Relaxed surfaces of Ag2Te2O7 (Imma)

Miller indices refer to the conventional cell with roughly a = 7.3 Å, b = 10.1 Å, c = 7.6 Å. A slab's termination, or an adsorbate's site, needn't be the most stable one. Unless it was free, the lattice is the bulk crystal's, which may come from another functional.

A (110) slab (16 Ag, 56 O and 16 Te atoms), relaxed in r2SCAN with the first 38 atoms held:
88
Lattice="7.337 0 0 -0.4898 12.9785 0 0 0 26.2828" pbc="T T F"
O 5.334 0.715 11.159
O 7.132 4.947 11.17
O 1.42 7.205 11.159
O 3.218 11.437 11.17
Ag -0.038 2.189 11.656
Ag 3.631 2.189 11.656
Te 1.674 5.434 11.656
Te 5.342 5.434 11.656
Ag -0.283 8.679 11.656
Ag 3.386 8.679 11.656
Te 1.429 11.923 11.656
Te 5.097 11.923 11.656
O 3.553 5.921 12.142
O -0.36 12.41 12.142
O 1.927 3.664 12.154
O 5.351 10.153 12.154
O 5.284 3.833 12.709
O 1.371 10.322 12.709
O 2.477 0.072 13.141
O 5.9 6.561 13.141
O 1.264 5.833 13.574
O 4.687 12.322 13.574
O 4.138 1.849 14.14
O 6.893 2.234 14.129
O 0.225 8.338 14.14
O 2.98 8.723 14.129
Ag 0.066 0.04 14.627
Te 3.734 0.04 14.627
Ag 1.777 3.284 14.627
Te 5.446 3.284 14.627
Te -0.179 6.529 14.627
Ag 3.489 6.529 14.627
Te 1.532 9.773 14.627
Ag 5.201 9.773 14.627
O 3.998 4.335 15.124
O 6.753 4.719 15.113
O 0.085 10.824 15.124
O 2.84 11.208 15.113
O 5.69 10.633 7.365
O 1.204 10 7.846
O 5.7 3.506 7.927
O 2.944 12.759 7.875
Ag 3.472 10.651 8.04
O 4.374 6.068 8.109
O 1.028 2.247 8.284
O 7.04 6.635 8.293
O 0.16 12.66 8.287
Te 4.015 4.112 8.476
Te -0.323 10.793 8.645
Te 2.193 0.877 8.669
Ag 0.229 4.366 8.691
Te 5.444 7.526 8.723
O 3.844 8.581 8.675
Ag 1.679 7.765 8.792
Ag 6.015 1.293 8.893
O 3.623 2.116 9.173
O 6.534 9.006 9.435
O 2.058 5.035 9.788
O 5.593 11.577 9.808
O 0.882 10.809 10.248
O 4.751 4.262 10.275
O 1.96 0.588 10.59
O 5.31 7.066 10.606
O 2.283 0.782 15.699
O 5.714 7.349 15.672
O 5.026 0.018 16.008
O 1.06 6.492 16.051
O 5.627 2.708 16.479
O 1.59 9.168 16.481
O 3.494 7.206 16.905
O 0.091 0.098 17.002
Ag 3.221 4.462 17.371
Ag 6.676 10.79 17.455
Te 1.846 0.712 17.612
Te 5.328 7.453 17.567
Te 1.668 7.57 17.648
Te 5.496 0.852 17.71
Ag 0.016 4.312 17.673
O 5.004 9.299 17.851
O 3.607 1.356 18.041
O 1.169 2.349 18.076
O -0.206 7.951 18.072
O 5.434 5.734 18.166
O 1.611 11.977 18.311
Ag 3.289 10.543 18.351
O 4.799 12.005 18.371
O 1.698 5.897 18.471
O 2.292 8.737 18.951

A (110) slab (8 Ag, 28 O and 8 Te atoms), relaxed in r2SCAN with the first 19 atoms held:
44
Lattice="7.337 0 0 -3.4236 6.4892 0 0 0 25.8505" pbc="T T F"
O -0.366 3.999 11.17
O 4.215 4.384 11.159
Te 0.038 2.189 11.656
Ag 3.706 2.189 11.656
Te -1.674 5.434 11.656
Ag 1.995 5.434 11.656
O 0.442 0.38 12.142
O -0.226 6.484 12.154
O 1.481 2.885 12.709
O 6.117 2.157 13.141
O -1.835 4.885 13.574
O 3.77 2.797 14.14
O 2.145 5.055 14.129
Ag 3.603 0.04 14.627
Ag 7.271 0.04 14.627
Te 1.891 3.284 14.627
Te 5.56 3.284 14.627
O 1.638 1.514 15.124
O 0.012 3.771 15.113
O 2.556 0.017 7.344
O 1.82 2.868 7.827
Ag 0.085 4.484 8.009
O 5.64 2.964 8.091
O 0.005 0.756 8.205
Te 1.877 1.152 8.624
O 1.789 5.869 8.632
Te 5.54 1.225 8.732
Ag 3.554 4.247 8.748
O 3.695 1.613 9.353
O -1.592 6.033 9.806
O 1.28 2.207 10.243
O 5.916 1.401 10.625
O 5.582 1.648 15.681
O 4.988 4.434 16.018
O 2.28 3.67 16.511
O 3.78 6.468 16.985
Ag 2.284 1.063 17.394
Te 5.911 1.299 17.568
Ag 0.488 4.451 17.593
Te 4.255 4.563 17.814
O 4.602 0.017 17.9
O -0.015 2.357 18.131
O 4.583 2.604 18.092
O -1.411 5.236 18.348

A (001) slab (12 Ag, 42 O and 12 Te atoms), relaxed in r2SCAN with the first 26 atoms held:
66
Lattice="7.2989 0 0 0 10.2287 0 0 0 25.7668" pbc="T T F"
Ag 1.825 2.557 10.989
Ag 5.474 2.557 10.989
Te 1.825 7.671 10.989
Te 5.474 7.671 10.989
O 3.649 0.856 11.236
O 3.649 4.258 11.236
O 0 7.671 11.666
O 2.173 6.346 12.33
O 5.126 6.346 12.33
O 2.173 8.997 12.33
O 5.126 8.997 12.33
Ag 0 0 12.883
Te 3.649 0 12.883
Ag 0 5.114 12.883
Te 3.649 5.114 12.883
O 2.173 1.232 13.437
O 5.126 1.232 13.437
O 2.173 3.882 13.437
O 5.126 3.882 13.437
O 0 2.557 14.101
O 3.649 5.971 14.531
O 3.649 9.372 14.531
Te 1.825 2.557 14.778
Te 5.474 2.557 14.778
Ag 1.825 7.671 14.778
Ag 5.474 7.671 14.778
O 3.085 2.557 7.018
Te 1.301 2.557 7.358
Ag 0.249 7.671 7.38
O 0.097 5.656 7.459
O 0.097 9.687 7.459
O 1.54 1.239 8.75
O 5.983 1.294 8.725
O 5.983 3.82 8.725
O 1.54 3.875 8.75
Ag 3.86 1.013 8.865
Ag 3.86 4.102 8.865
Te 7.262 0.048 9.228
Te 7.262 5.067 9.228
O 1.43 6.346 9.679
O 5.834 6.34 9.684
O 1.43 8.997 9.679
O 5.834 9.003 9.684
O 3.647 7.671 10.344
O 0.072 0.866 10.963
O 0.072 4.249 10.963
O 0.072 5.98 14.803
O 0.072 9.363 14.803
O 3.647 2.557 15.423
O 1.43 1.231 16.088
O 5.834 1.226 16.083
O 1.43 3.883 16.088
O 5.834 3.889 16.083
Te 7.262 5.162 16.539
Te 7.262 10.181 16.539
Ag 3.86 6.127 16.902
Ag 3.86 9.216 16.902
O 1.54 6.353 17.017
O 5.983 6.408 17.042
O 5.983 8.935 17.042
O 1.54 8.99 17.017
O 0.097 0.542 18.307
O 0.097 4.573 18.307
Ag 0.249 2.557 18.386
Te 1.301 7.671 18.409
O 3.085 7.671 18.749

A (100) slab (12 Ag, 42 O and 12 Te atoms), relaxed in r2SCAN:
66
Lattice="7.5779 0 0 0 10.2287 0 0 0 25.3484" pbc="T T F"
Te 1.901 7.671 7.321
O 0.686 6.297 7.504
O 0.686 9.046 7.504
O 7.05 1.129 7.577
O 7.05 3.985 7.577
Ag 0.77 2.557 8.051
O 1.673 0.911 8.95
O 1.673 4.203 8.95
Ag 3.921 0.354 8.952
Ag 3.921 4.761 8.952
Te 7.508 5.143 8.999
O 2.745 7.671 9.008
Te 7.508 10.2 8.999
O 4.981 2.557 9.124
O 5.888 6.017 9.062
O 5.888 9.326 9.062
O 0.65 6.352 10.4
O 0.65 8.991 10.4
O 7.092 1.203 10.517
O 7.092 3.911 10.517
Te 5.69 2.557 10.812
Ag 5.653 7.671 10.777
Te 1.969 7.671 10.853
Ag 1.868 2.557 11.089
O 3.281 6.345 11.169
O 3.281 8.998 11.169
O 4.374 1.195 11.267
O 4.374 3.919 11.267
O 2.139 0.749 12.674
O 6.385 2.557 12.674
O 2.139 4.365 12.674
Te 3.841 5.138 12.674
Ag 7.546 5.146 12.674
O 5.458 6.075 12.674
O 1.246 7.671 12.674
O 5.458 9.268 12.674
Te 3.841 10.205 12.674
Ag 7.546 10.197 12.674
O 4.374 1.195 14.082
O 4.374 3.919 14.082
O 3.281 6.345 14.179
O 3.281 8.998 14.179
Ag 1.868 2.557 14.259
Te 5.69 2.557 14.536
Te 1.969 7.671 14.495
Ag 5.653 7.671 14.572
O 7.092 1.203 14.831
O 7.092 3.911 14.831
O 0.65 6.352 14.949
O 0.65 8.991 14.949
O 4.981 2.557 16.224
Te 7.508 5.143 16.35
O 5.888 6.017 16.286
O 2.745 7.671 16.341
O 5.888 9.326 16.286
Te 7.508 10.2 16.35
Ag 3.921 0.354 16.396
O 1.673 0.911 16.398
O 1.673 4.203 16.398
Ag 3.921 4.761 16.396
Ag 0.77 2.557 17.298
O 7.05 1.129 17.771
O 7.05 3.985 17.771
O 0.686 6.297 17.844
O 0.686 9.046 17.844
Te 1.901 7.671 18.028

A (130) slab (16 Ag, 56 O and 16 Te atoms), relaxed in r2SCAN with the first 39 atoms held:
88
Lattice="7.5779 0 0 -3.7889 12.084 0 0 0 28.3011" pbc="T T F"
O 3.235 10.245 11.637
Ag 1.894 1.713 11.834
Te 5.683 1.713 11.834
Te 0 7.755 11.834
Ag 3.789 7.755 11.834
O 4.343 5.265 12.03
O -0.554 5.896 12.325
O 6.361 3.366 12.606
O 1.647 7.392 12.61
O -2.142 11.424 12.602
O 7.024 0.837 12.887
O 4.343 1.468 13.182
Ag 1.894 5.019 13.378
Te 5.683 5.019 13.378
Ag 0 11.061 13.378
Te 3.789 11.061 13.378
O -0.554 8.571 13.575
O 4.343 9.202 13.87
O 2.142 2.646 14.147
O 5.006 6.673 14.151
O 2.142 10.699 14.154
O 4.343 4.143 14.431
O -0.554 4.774 14.726
Ag 0 2.284 14.923
Te 3.789 2.284 14.923
Te -1.894 8.326 14.923
Ag 1.894 8.326 14.923
O -3.235 11.878 15.119
O 3.235 0.425 15.414
O 5.436 1.921 15.699
O 1.647 5.953 15.691
O -1.217 9.979 15.695
O -0.554 7.45 15.976
O 4.343 8.081 16.271
Te 0 5.59 16.467
Ag 3.789 5.59 16.467
Te -1.894 11.632 16.467
Ag 1.894 11.632 16.467
O 3.235 3.1 16.664
Te 1.7 3.618 7.402
O 5.754 1.171 7.686
O 1.343 5.423 7.674
O 1.401 1.001 8.054
O 0.08 3.15 8.303
O 3.121 3.43 8.603
Ag -0.688 11.991 8.632
Te -0.343 1.199 8.672
Te 1.93 7.226 8.753
O 0.798 10.545 8.799
O 3.445 11.457 9.356
O 5.409 4.674 9.506
O 3.254 6.254 9.659
O 2.729 8.81 9.663
O 0.54 6.983 10.013
Te 1.936 10.471 10.243
Te 3.8 4.388 10.269
Ag -0.055 4.583 10.258
O -0.464 1.909 10.478
Ag -1.952 10.318 10.48
O 4.319 2.528 10.802
O 5.056 0.073 11.016
O 2.126 4.083 11.044
O -1.652 8.114 11.1
O 0.572 9.611 11.345
O 0.482 3.713 16.83
O 1.272 1.182 17.173
O 5.823 5.028 17.199
O 2.209 9.266 17.365
O -3.183 10.763 17.524
O -0.481 11.373 17.783
Ag 5.828 2.701 17.967
Te 1.822 2.923 18.096
O 0.128 6.412 18.214
Te 3.857 8.984 18.206
Ag -1.873 6.664 18.479
Ag 0.46 8.89 18.583
O 2.359 4.515 18.743
O 3.707 7.137 18.664
O -1.831 8.641 18.855
O 3.272 1.947 19.034
O 5.453 0.622 19.103
O 0.35 2.398 19.203
Te 3.662 0.114 19.493
Ag -0.042 0.245 19.586
O 3.574 9.912 19.823
O 1.962 0.023 20.339
O 0.295 10.533 20.255
Ag -1.88 9.867 20.789
